Relaxed point defects in CsZn4Al5Te12 (P1)

Each is one defect in a periodic cell, named by the atoms that it adds and removes. Nearby atoms may have rearranged, and its site needn't be the most stable one. Unless it was free, the lattice is the bulk crystal's, which may come from another functional.

Al in place of one Te atom (Al16Cs3Te35Zn12, charge -1), relaxed in r2SCAN+rVV10:
66
Lattice="6.6072 -3.8837 8.1341 5.6728 -5.1682 -8.137 9.3997 12.8667 -8.1386" pbc="T T T"
Al 14.106 4.351 -12.707
Zn 12.285 9.753 -10.845
Te 14.895 5.687 -10.57
Te 11.358 7.404 -9.947
Al 16.894 4.279 -9.659
Te 10.501 0.306 -9.344
Te 15.929 2.059 -8.708
Al 9.353 7.895 -8.37
Al 12.386 -1.26 -8.263
Cs 12.251 3.77 -8.122
Zn 8.556 0.598 -7.612
Te 8.539 5.537 -7.477
Te 17.951 5.525 -7.534
Te 14.041 7.323 -6.988
Te 7.477 -1.725 -6.916
Te 13.355 0.303 -6.26
Te 10.419 9.256 -6.31
Al 15.985 6.047 -5.773
Te 9.57 2.035 -5.656
Te 18.965 2.044 -5.676
Al 6.544 6.021 -5.739
Al 9.466 -3.004 -5.637
Te 5.596 3.683 -5.17
Te 15.042 3.702 -5.188
Te 8.368 -5.325 -5.091
Al 5.652 -1.262 -5.1
Al 12.278 7.75 -5.079
Al 15.126 -1.272 -5.048
Te 4.663 -3.604 -4.552
Te 11.332 5.404 -4.561
Te 14.112 -3.602 -4.548
Al 11.338 0.482 -4.536
Zn 16.956 2.404 -3.957
Zn 7.556 2.429 -3.935
Te 16.866 7.344 -3.693
Te 7.473 7.279 -3.641
Te 10.295 -1.67 -3.491
Zn 3.835 4.191 -3.266
Zn 13.308 4.199 -3.277
Zn 6.611 -4.829 -3.244
Te 6.691 0.04 -3.105
Te 13.306 9.086 -3.067
Te 16.207 0.011 -3.029
Zn 12.357 -3.116 -2.653
Zn 9.553 5.876 -2.713
Te 2.716 1.861 -2.496
Te 12.196 1.87 -2.44
Te 11.421 -5.478 -1.779
Te 8.664 3.562 -1.84
Al 14.122 0.394 -1.486
Al 4.715 0.437 -1.397
Te 7.553 -3.413 -1.252
Te 14.197 5.601 -1.246
Te 3.604 -1.802 -0.588
Te 13.173 -1.82 -0.519
Al 9.363 -4.969 -0.272
Cs 0.07 0.024 0.012
Cs 9.451 0.025 -0.026
Zn 5.599 -3.151 0.489
Zn 12.244 5.819 0.503
Al 5.412 1.894 0.579
Te 11.232 3.454 1.179
Te 10.418 -3.611 1.776
Te 6.648 -1.69 2.401
Al 8.444 -3.268 3.51
Zn 4.69 -1.357 4.194

Al in place of one Te atom (Al16Cs3Te35Zn12, charge -3), loosely relaxed in r2SCAN+rVV10:
66
Lattice="6.6072 -3.8837 8.1341 5.6728 -5.1682 -8.137 9.3997 12.8667 -8.1386" pbc="T T T"
Al 14.117 4.365 -12.723
Zn 12.377 9.77 -10.783
Te 14.928 5.726 -10.613
Te 11.372 7.39 -9.935
Al 16.889 4.283 -9.669
Te 10.514 0.378 -9.328
Te 15.92 2.066 -8.719
Al 9.354 7.896 -8.377
Cs 5.794 -5.09 -8.141
Cs 12.246 3.74 -8.11
Zn 8.529 0.634 -7.66
Te 17.931 5.541 -7.537
Te 8.499 5.553 -7.492
Te 7.505 -1.691 -6.953
Te 14.043 7.341 -6.972
Te 13.241 0.21 -6.341
Te 10.427 9.279 -6.336
Al 9.771 -3.01 -6.11
Al 15.978 6.046 -5.753
Te 9.54 2.063 -5.67
Te 18.96 2.053 -5.688
Al 6.495 6.029 -5.735
Te 8.427 -5.233 -5.18
Te 15.024 3.69 -5.192
Al 15.016 -1.263 -5.092
Al 5.739 -1.22 -5.071
Te 5.575 3.7 -5.143
Al 12.262 7.754 -5.075
Te 4.693 -3.571 -4.562
Al 11.31 0.476 -4.578
Te 14.128 -3.623 -4.493
Te 11.286 5.422 -4.532
Zn 16.95 2.403 -3.954
Zn 7.564 2.415 -3.905
Te 10.224 -1.698 -3.676
Te 7.465 7.307 -3.659
Te 16.906 7.278 -3.658
Zn 6.698 -4.767 -3.329
Zn 13.276 4.193 -3.289
Zn 3.828 4.238 -3.193
Te 16.144 0.018 -3.068
Te 13.298 9.114 -3.085
Te 6.613 0.107 -3.039
Zn 12.267 -3.051 -2.717
Zn 9.458 5.785 -2.662
Te 2.723 1.894 -2.45
Te 12.144 1.889 -2.465
Te 11.383 -5.443 -1.8
Te 8.481 3.56 -1.756
Al 14.069 0.417 -1.511
Te 7.54 -3.401 -1.247
Te 14.182 5.596 -1.25
Al 4.823 0.8 -1.05
Te 13.118 -1.791 -0.554
Te 3.649 -1.694 -0.592
Al 9.356 -4.935 -0.259
Cs 9.511 -0.047 -0.131
Al 6.229 3.497 -0.098
Zn 5.571 -3.082 0.487
Zn 12.222 5.807 0.506
Al 6.224 1.251 1.019
Te 11.188 3.458 1.171
Te 10.427 -3.622 1.804
Te 6.698 -1.791 2.472
Al 8.488 -3.309 3.601
Zn 4.671 -1.305 4.147

Al in place of one Te atom (Al16Cs3Te35Zn12, charge +2, atomic moments summing to 0.4 μB), relaxed in r2SCAN+rVV10:
66
Lattice="6.6072 -3.8837 8.1341 5.6728 -5.1682 -8.137 9.3997 12.8667 -8.1386" pbc="T T T"
Al 14.114 4.339 -12.68
Zn 12.327 9.74 -10.702
Te 14.939 5.689 -10.54
Te 11.417 7.397 -9.877
Al 16.885 4.267 -9.582
Te 10.413 0.432 -9.392
Te 15.937 2.048 -8.659
Al 12.228 -1.098 -8.388
Al 9.382 7.878 -8.333
Cs 12.267 3.809 -8.112
Cs 9.427 12.764 -8.028
Zn 8.475 0.632 -7.651
Te 8.55 5.512 -7.474
Te 17.994 5.477 -7.463
Te 7.399 -1.756 -7.009
Te 14.086 7.339 -6.926
Te 13.312 0.254 -6.336
Te 10.457 9.244 -6.249
Al 9.462 -2.86 -5.831
Te 9.499 2.064 -5.703
Al 6.566 6.04 -5.739
Al 16.001 6.01 -5.7
Te 18.986 2.048 -5.627
Te 5.604 3.684 -5.194
Te 15.039 3.676 -5.158
Al 15.172 -1.244 -5.096
Al 12.249 7.656 -5.056
Al 5.695 -1.283 -5.029
Te 8.74 -5.146 -4.624
Te 14.205 -3.607 -4.603
Al 11.373 0.652 -4.599
Te 4.691 -3.607 -4.471
Te 11.288 5.341 -4.513
Zn 7.55 2.481 -3.941
Zn 16.988 2.453 -3.911
Te 10.272 -1.581 -3.693
Te 7.464 7.28 -3.611
Te 16.911 7.281 -3.599
Zn 3.883 4.207 -3.291
Zn 13.316 4.212 -3.253
Te 16.18 0.044 -3.053
Zn 6.508 -4.798 -3.05
Te 6.701 0.084 -3.042
Te 13.325 8.925 -2.962
Zn 12.482 -2.971 -2.83
Zn 9.525 5.878 -2.656
Al 10.436 -4.527 -2.479
Te 2.661 1.922 -2.445
Te 12.166 1.899 -2.435
Te 8.584 3.537 -1.78
Al 14.106 0.415 -1.503
Al 4.627 0.479 -1.492
Te 14.223 5.572 -1.211
Te 7.543 -3.341 -1.135
Te 13.072 -1.825 -0.583
Te 3.625 -1.692 -0.446
Al 9.287 -5.007 -0.149
Cs 9.521 0.05 -0.034
Zn 12.279 5.837 0.538
Zn 5.581 -3.11 0.621
Te 5.734 1.69 0.634
Te 11.269 3.468 1.149
Te 10.496 -3.643 1.803
Te 6.858 -1.727 2.483
Al 8.554 -3.4 3.599
Zn 4.679 -2.006 3.714

Al in place of one Te atom (Al16Cs3Te35Zn12, charge -2, atomic moments summing to 0.3 μB), relaxed in r2SCAN+rVV10:
66
Lattice="6.6072 -3.8837 8.1341 5.6728 -5.1682 -8.137 9.3997 12.8667 -8.1386" pbc="T T T"
Al 14.117 4.355 -12.719
Zn 12.296 9.76 -10.843
Te 14.9 5.694 -10.582
Te 11.369 7.397 -9.95
Al 16.893 4.276 -9.667
Te 10.516 0.383 -9.347
Te 15.926 2.057 -8.716
Al 9.359 7.889 -8.377
Al 12.215 -1.374 -8.258
Cs 5.773 -5.112 -8.135
Cs 12.253 3.756 -8.12
Zn 8.556 0.609 -7.636
Te 8.533 5.539 -7.481
Te 17.94 5.534 -7.544
Te 14.041 7.333 -6.983
Te 7.518 -1.723 -6.929
Te 13.311 0.274 -6.288
Te 10.429 9.261 -6.327
Al 9.586 -3.023 -5.755
Al 15.983 6.052 -5.77
Te 9.567 2.041 -5.658
Te 18.964 2.042 -5.685
Al 6.528 6.013 -5.739
Te 5.579 3.686 -5.156
Te 15.036 3.704 -5.192
Te 8.367 -5.3 -5.109
Al 15.079 -1.277 -5.067
Al 5.687 -1.244 -5.122
Al 12.276 7.75 -5.075
Te 4.665 -3.583 -4.567
Te 11.323 5.407 -4.554
Te 14.12 -3.617 -4.521
Al 11.329 0.475 -4.541
Zn 16.952 2.405 -3.961
Zn 7.558 2.424 -3.931
Te 7.476 7.29 -3.658
Te 16.869 7.332 -3.685
Te 10.259 -1.669 -3.517
Zn 6.62 -4.805 -3.271
Zn 13.299 4.191 -3.276
Zn 3.833 4.22 -3.219
Te 16.181 0.017 -3.055
Te 6.662 0.057 -3.11
Te 13.308 9.098 -3.073
Zn 12.327 -3.088 -2.673
Zn 9.522 5.84 -2.702
Te 2.743 1.869 -2.471
Te 12.177 1.876 -2.439
Te 11.403 -5.461 -1.783
Te 8.597 3.57 -1.818
Al 14.105 0.397 -1.494
Te 7.537 -3.408 -1.25
Al 4.767 0.518 -1.282
Te 14.2 5.6 -1.248
Te 3.605 -1.787 -0.601
Te 13.151 -1.809 -0.525
Al 9.355 -4.948 -0.269
Cs 9.383 0.041 -0.041
Zn 5.586 -3.117 0.498
Zn 12.238 5.809 0.498
Al 5.769 1.594 0.771
Te 11.218 3.453 1.178
Te 10.415 -3.605 1.779
Te 6.665 -1.716 2.433
Al 8.457 -3.267 3.549
Zn 4.678 -1.329 4.176

Al in place of one Cs atom (Al16Cs2Te36Zn12, charge +2), loosely relaxed in r2SCAN+rVV10:
66
Lattice="6.6072 -3.8837 8.1341 5.6728 -5.1682 -8.137 9.3997 12.8667 -8.1386" pbc="T T T"
Al 13.977 4.459 -12.617
Zn 12.123 9.655 -11.012
Te 14.928 5.719 -10.525
Te 11.361 7.39 -9.949
Al 16.904 4.272 -9.585
Te 10.374 0.46 -9.398
Te 15.889 2.077 -8.667
Al 9.239 7.872 -8.56
Al 12.199 -1.053 -8.398
Cs 12.212 3.777 -8.124
Zn 8.434 0.694 -7.641
Te 17.976 5.524 -7.482
Te 8.502 5.57 -7.518
Te 7.388 -1.695 -7.017
Te 14.014 7.294 -6.969
Al 11.711 11.274 -6.847
Te 13.254 0.266 -6.322
Te 10.369 9.124 -6.253
Al 9.414 -2.801 -5.848
Al 15.989 6.009 -5.758
Al 6.508 6.075 -5.768
Te 9.488 2.1 -5.695
Te 18.955 2.123 -5.707
Te 5.565 3.728 -5.185
Te 14.988 3.691 -5.179
Al 15.09 -1.264 -5.095
Al 5.648 -1.227 -5.08
Al 12.364 7.66 -4.955
Te 8.519 -5.2 -4.923
Te 4.662 -3.582 -4.576
Te 14.099 -3.591 -4.555
Al 11.271 0.57 -4.59
Te 11.248 5.386 -4.545
Zn 16.932 2.402 -4.002
Zn 7.524 2.515 -3.966
Te 10.267 -1.676 -3.665
Te 7.464 7.317 -3.662
Te 16.787 7.341 -3.631
Zn 13.255 4.198 -3.27
Zn 3.814 4.255 -3.302
Zn 6.44 -4.784 -3.125
Te 16.143 0.038 -3.077
Te 6.689 0.098 -3.064
Te 13.323 9.06 -2.986
Zn 12.337 -3.085 -2.697
Zn 9.511 5.897 -2.655
Te 12.104 1.891 -2.461
Te 2.611 1.948 -2.443
Te 11.426 -5.416 -1.756
Te 8.547 3.566 -1.795
Al 4.644 0.66 -1.551
Al 14.06 0.43 -1.536
Te 7.608 -3.393 -1.252
Te 14.149 5.672 -1.281
Te 3.828 -1.812 -0.73
Te 13.052 -1.757 -0.558
Al 9.382 -4.991 -0.219
Cs 9.48 0.031 -0.009
Zn 12.228 5.839 0.511
Zn 5.814 -3.316 0.636
Te 5.71 1.717 0.632
Te 11.203 3.488 1.14
Te 10.434 -3.583 1.813
Te 6.734 -1.741 2.461
Al 8.487 -3.339 3.579
Zn 4.892 -1.519 4.309

Al in place of one Cs atom (Al16Cs2Te36Zn12, charge +1, atomic moments summing to 0.4 μB), relaxed in r2SCAN+rVV10:
66
Lattice="6.6072 -3.8837 8.1341 5.6728 -5.1682 -8.137 9.3997 12.8667 -8.1386" pbc="T T T"
Al 14.039 4.434 -12.666
Zn 12.21 9.703 -10.902
Te 14.944 5.722 -10.557
Te 11.371 7.396 -9.926
Al 16.914 4.279 -9.604
Te 10.383 0.451 -9.385
Te 15.898 2.08 -8.676
Al 9.281 7.899 -8.48
Al 12.195 -1.082 -8.387
Cs 12.235 3.802 -8.123
Zn 8.44 0.676 -7.624
Te 17.985 5.515 -7.483
Te 8.509 5.567 -7.506
Al 11.099 11.698 -7.203
Te 7.405 -1.707 -7.002
Te 14.044 7.299 -6.96
Te 13.261 0.25 -6.318
Te 10.397 9.189 -6.288
Al 9.393 -2.88 -5.808
Al 6.522 6.071 -5.756
Te 9.499 2.085 -5.681
Te 18.967 2.11 -5.699
Al 16.008 6.013 -5.745
Te 5.571 3.724 -5.177
Te 15.009 3.689 -5.168
Al 5.656 -1.258 -5.071
Al 15.101 -1.271 -5.081
Te 8.505 -5.272 -5.007
Al 12.341 7.714 -4.998
Al 11.279 0.547 -4.581
Te 4.669 -3.598 -4.547
Te 14.109 -3.6 -4.543
Te 11.27 5.411 -4.54
Zn 16.963 2.418 -3.98
Zn 7.522 2.491 -3.955
Te 10.274 -1.691 -3.662
Te 7.465 7.325 -3.654
Te 16.824 7.318 -3.612
Zn 3.82 4.239 -3.289
Zn 13.271 4.21 -3.266
Zn 6.543 -4.791 -3.189
Te 16.144 0.047 -3.067
Te 6.698 0.079 -3.061
Te 13.335 9.052 -2.999
Zn 12.331 -3.11 -2.691
Zn 9.51 5.9 -2.665
Te 12.116 1.886 -2.463
Te 2.637 1.93 -2.429
Te 11.421 -5.443 -1.774
Te 8.547 3.564 -1.793
Al 14.065 0.429 -1.518
Al 4.639 0.572 -1.533
Te 14.163 5.658 -1.266
Te 7.606 -3.403 -1.245
Te 3.787 -1.804 -0.626
Te 13.062 -1.772 -0.558
Al 9.386 -4.995 -0.227
Cs 9.467 0.01 -0.005
Zn 12.234 5.846 0.511
Zn 5.769 -3.271 0.612
Te 5.7 1.701 0.636
Te 11.212 3.483 1.152
Te 10.442 -3.61 1.824
Te 6.748 -1.764 2.472
Al 8.492 -3.353 3.595
Zn 4.843 -1.504 4.262

Al in place of one Zn atom (Al31Cs6Te72Zn23, charge +1), relaxed in r2SCAN+rVV10:
132
Lattice="0.9052 14.1741 8.1349 -15.1017 5.1912 8.1394 9.4582 -12.9127 8.1337" pbc="T T T"
Al 0.018 3.95 3.068
Te -0.952 1.579 3.644
Te -4.79 3.479 4.495
Zn 1.061 0.299 4.903
Te 3.894 -3.8 5.077
Te 1.056 5.26 5.077
Al -2.76 2.071 5.468
Te -0.131 -1.986 5.69
Te -2.979 7.081 5.689
Te -3.692 -0.25 6.33
Al 1.832 -3.436 6.645
Al -1.014 5.654 6.62
Te 4.782 -7.272 6.888
Te 1.938 1.745 6.892
Te -7.512 1.79 6.893
Te -0.914 10.78 6.89
Te 0.843 -5.638 7.602
Te -11.441 3.423 7.602
Te -2.002 3.399 7.589
Al 6.557 -8.852 7.881
Al -5.751 0.233 7.932
Al 3.724 0.169 7.911
Al 0.866 9.208 7.896
Cs -5.691 5.188 8.18
Zn -2.855 11.017 8.638
Zn 2.851 -7.039 8.65
Zn 0.035 1.938 8.676
Zn -9.448 2.022 8.673
Te 2.877 -2.186 8.78
Te 0.025 6.84 8.779
Te -9.407 6.868 8.787
Te -1.044 -0.392 9.309
Te -3.878 8.658 9.31
Te 7.629 -7.488 9.949
Te 4.776 1.544 9.958
Te -4.654 1.569 9.968
Te -7.502 10.595 9.965
Te 1.929 10.565 9.957
Al 0.905 -1.679 10.535
Al -11.376 7.376 10.546
Al -1.953 7.357 10.536
Te 3.889 -5.648 10.618
Te -8.389 3.421 10.618
Te 1.036 3.389 10.6
Te -1.787 12.412 10.597
Te -0.046 -4.021 11.103
Te -12.344 5.03 11.105
Te -2.902 5.007 11.085
Te -5.757 14.027 11.107
Al -2.82 0.037 11.222
Al 6.615 0.021 11.203
Al 3.764 9.04 11.203
Al -5.666 9.076 11.207
Al 5.683 -7.165 11.7
Te -3.789 -2.296 11.75
Te 5.633 -2.311 11.739
Al -6.635 1.848 11.721
Al 2.803 1.817 11.706
Te 2.79 6.709 11.743
Al -0.042 10.826 11.704
Al -9.478 10.869 11.709
Te -6.639 6.746 11.754
Zn 1.895 -5.255 12.343
Zn -10.385 3.782 12.34
Zn -0.956 3.779 12.326
Zn -3.793 12.765 12.273
Zn -13.207 12.859 12.326
Te -7.61 -0.391 12.646
Te 1.807 -0.413 12.64
Te -1.036 8.604 12.647
Te -10.472 8.64 12.65
Zn -1.789 -3.5 12.996
Zn 7.637 -3.493 12.979
Zn -4.642 5.532 12.991
Zn 4.794 5.51 12.985
Zn -7.505 14.563 12.998
Te 1.077 -7.653 13.208
Te -1.774 1.386 13.21
Te 7.663 1.36 13.202
Te -4.612 10.417 13.219
Zn -5.563 -1.816 13.618
Zn 3.858 -1.832 13.605
Zn -8.423 7.217 13.614
Zn 1.018 7.179 13.612
Zn -11.265 16.239 13.613
Te -2.931 -5.829 13.815
Te -5.783 3.205 13.819
Te 3.64 3.181 13.812
Te -8.641 12.233 13.815
Te -6.498 -4.155 14.498
Te 2.923 -4.171 14.496
Te 0.077 4.846 14.493
Te -9.354 4.873 14.491
Te -12.194 13.902 14.505
Al -0.992 -7.287 14.778
Al -3.841 1.746 14.78
Al 5.583 1.708 14.751
Al -6.7 10.776 14.77
Te -0.895 -2.117 15.031
Te -3.741 6.913 15.026
Te -4.836 -0.458 15.738
Te 4.593 -0.484 15.735
Te -7.679 8.571 15.735
Al 0.886 -3.684 16.044
Al -1.961 5.343 16.038
Cs -14.159 19.344 16.248
Cs -8.466 1.312 16.279
Cs 0.947 1.272 16.272
Cs -11.309 10.331 16.297
Cs -1.897 10.268 16.305
Zn -2.834 -1.868 16.784
Zn -5.675 7.159 16.791
Te -2.791 2.985 16.92
Te 6.638 2.957 16.898
Te -5.63 12.025 16.901
Te -6.702 4.793 17.445
Te -9.548 13.819 17.443
Te -3.864 -4.251 17.453
Te 2.734 4.769 17.453
Te -0.894 6.709 18.092
Al 4.657 3.435 18.625
Te -1.776 -0.479 18.736
Al -4.768 3.499 18.667
Te -4.625 8.556 18.743
Al -7.614 12.53 18.671
Te -5.72 1.15 19.238
Te -8.562 10.182 19.232
Al 0.93 5.185 19.344
Al -2.868 6.985 19.844
Te -0.034 2.848 19.878
Zn -6.614 8.943 20.463
Te -3.855 4.751 20.777

Zn in place of one Al atom (Al29Cs6Te72Zn25, charge -1), relaxed in r2SCAN+rVV10:
132
Lattice="0.9052 14.1741 8.1349 -15.1017 5.1912 8.1394 9.4582 -12.9127 8.1337" pbc="T T T"
Al 0.036 3.899 3.026
Te -0.956 1.576 3.613
Te -4.797 3.472 4.506
Zn 1.054 0.33 4.829
Te 3.892 -3.794 5.087
Te 1.04 5.243 5.061
Zn -2.728 2.05 5.453
Te -0.144 -1.98 5.693
Te -2.976 7.069 5.671
Te -3.69 -0.28 6.359
Al 1.816 -3.423 6.634
Al -1.026 5.606 6.616
Te 4.772 -7.279 6.888
Te 1.911 1.744 6.883
Te -7.506 1.785 6.899
Te -0.931 10.78 6.901
Te 0.834 -5.631 7.601
Te -11.431 3.432 7.59
Te -2.018 3.406 7.59
Al 6.558 -8.844 7.903
Al -5.728 0.21 7.904
Al 3.701 0.184 7.884
Al 0.854 9.205 7.906
Cs -2.808 -3.865 8.148
Cs -15.044 5.211 8.178
Cs -5.699 5.18 8.155
Zn -0.013 1.993 8.641
Zn 2.84 -7.034 8.655
Zn -9.443 2.028 8.667
Zn -2.872 11.017 8.662
Te 2.867 -2.176 8.774
Te 0.01 6.843 8.77
Te -9.383 6.852 8.788
Te -1.041 -0.372 9.314
Te -3.898 8.652 9.312
Te 7.615 -7.484 9.957
Te 4.761 1.542 9.954
Te -4.663 1.564 9.967
Te -7.529 10.579 9.962
Te 1.918 10.572 9.957
Al 0.897 -1.669 10.53
Al -1.958 7.36 10.526
Te 3.894 -5.63 10.598
Te -8.395 3.416 10.623
Te 1.032 3.394 10.602
Zn -11.396 7.377 10.551
Te -1.817 12.419 10.608
Te -0.05 -4.012 11.103
Te -12.349 5.01 11.09
Te -2.914 5.018 11.102
Te -5.749 14.047 11.103
Al -2.827 0.044 11.213
Al 6.601 0.026 11.198
Al -5.694 9.078 11.207
Al 3.756 9.058 11.213
Al 5.648 -7.208 11.697
Te 5.635 -2.307 11.744
Al -6.644 1.848 11.711
Al 2.789 1.822 11.701
Te 2.784 6.716 11.74
Al -9.502 10.83 11.738
Al -0.054 10.85 11.709
Te -3.789 -2.291 11.754
Te -6.657 6.747 11.755
Zn 1.91 -5.254 12.326
Zn -10.431 3.821 12.323
Zn -0.963 3.779 12.322
Zn -13.226 12.82 12.316
Zn -3.806 12.797 12.335
Te -7.617 -0.394 12.644
Te 1.805 -0.407 12.64
Te -1.037 8.609 12.635
Te -10.506 8.648 12.672
Zn -1.788 -3.493 13.011
Zn 7.635 -3.51 12.99
Zn 4.783 5.513 12.985
Zn -4.662 5.554 12.992
Zn -7.493 14.564 12.999
Te 1.076 -7.65 13.186
Te -1.785 1.39 13.211
Te 7.646 1.359 13.202
Te -4.634 10.409 13.212
Zn -5.567 -1.814 13.622
Zn 3.851 -1.837 13.604
Zn 1.013 7.185 13.611
Zn -8.472 7.26 13.591
Zn -11.261 16.243 13.619
Te -2.924 -5.827 13.822
Te -5.793 3.214 13.811
Te 3.631 3.18 13.808
Te -8.637 12.248 13.816
Te -6.516 -4.153 14.489
Te 2.929 -4.164 14.482
Te 0.066 4.85 14.491
Te -9.365 4.884 14.49
Te -12.218 13.906 14.491
Al -0.955 -7.256 14.806
Al -3.86 1.747 14.772
Al 5.578 1.726 14.77
Al -6.709 10.779 14.775
Te -0.892 -2.118 15.047
Te -3.746 6.921 15.034
Te 4.59 -0.479 15.727
Te -4.839 -0.449 15.736
Te -7.677 8.57 15.738
Al 0.873 -3.732 16.041
Al -1.969 5.348 16.039
Cs -11.324 10.317 16.243
Cs -8.478 1.303 16.276
Cs 0.94 1.256 16.294
Zn -2.853 -1.906 16.811
Zn -5.688 7.17 16.794
Te -2.809 2.991 16.913
Te 6.629 2.966 16.908
Te -5.656 12.023 16.916
Te -3.861 -4.24 17.428
Te -6.707 4.799 17.447
Te 2.721 4.766 17.436
Te -9.566 13.827 17.449
Te -0.903 6.712 18.088
Te -1.774 -0.482 18.742
Al -4.777 3.501 18.674
Al 4.658 3.479 18.665
Al -7.632 12.532 18.669
Te -4.631 8.55 18.754
Te -5.729 1.155 19.235
Te -8.581 10.181 19.228
Al 0.935 5.189 19.335
Te -0.031 2.853 19.878
Al -2.861 6.993 19.858
Zn -6.631 8.945 20.466
Te -3.859 4.756 20.78
